Relaxed structures: P-3m1 Pd3P2S8(0001) on P63mc InN(10-10)

1 cell of Pd3P2S8(0001) on 2 of InN(10-10), with [2-1-10] along [1-21-3]; the film is strained by +3.2% and −3.7% in the plane and +0.6% along its normal. The learned potential PET-MAD placed the film on the substrate, for up to three pairs of terminations. DFT then relaxed up to 6 Å on each side of the interface, with the rest of the substrate held and the rest of the film rigid, and the same atoms of each slab alone.

The strained slab of P-3m1 Pd3P2S8(0001) alone (6 P, 9 Pd and 24 S atoms), relaxed in r2SCAN+rVV10:
39
Lattice="3.5404 5.723 0 -3.5404 5.723 0 0 0 38.4" pbc="T T F"
S 1.734 3.824 7.571
P 1.733 3.707 9.458
S 0.146 2.74 10.483
S -0.221 8.463 10.483
S 1.733 5.468 10.648
Pd -0.034 4.59 11.909
Pd -1.807 7.461 11.892
Pd -0.04 10.313 11.909
S -1.807 3.721 13.186
S 0.141 0.739 13.302
S -0.216 6.462 13.302
P -1.807 5.511 14.32
S 1.738 3.694 14.872
S -1.808 5.463 16.226
P 1.735 3.64 16.777
S 0.132 2.712 17.794
S -0.207 8.43 17.799
S 1.734 5.43 17.905
Pd -0.042 4.572 19.197
Pd -1.803 7.439 19.198
Pd -0.04 10.304 19.199
S -1.823 3.719 20.494
S 0.142 0.732 20.599
S -0.206 6.432 20.598
P -1.807 5.511 21.622
S 1.738 3.694 22.174
S -1.808 5.463 23.527
P 1.735 3.64 24.079
S 0.143 2.691 25.102
S -0.214 8.414 25.104
S 1.732 5.43 25.212
Pd -0.035 4.559 26.488
Pd -1.808 7.419 26.504
Pd -0.042 10.283 26.488
S -1.809 3.679 27.741
S 0.144 0.691 27.906
S -0.221 6.412 27.908
P -1.809 5.442 28.923
S -1.815 5.32 30.816
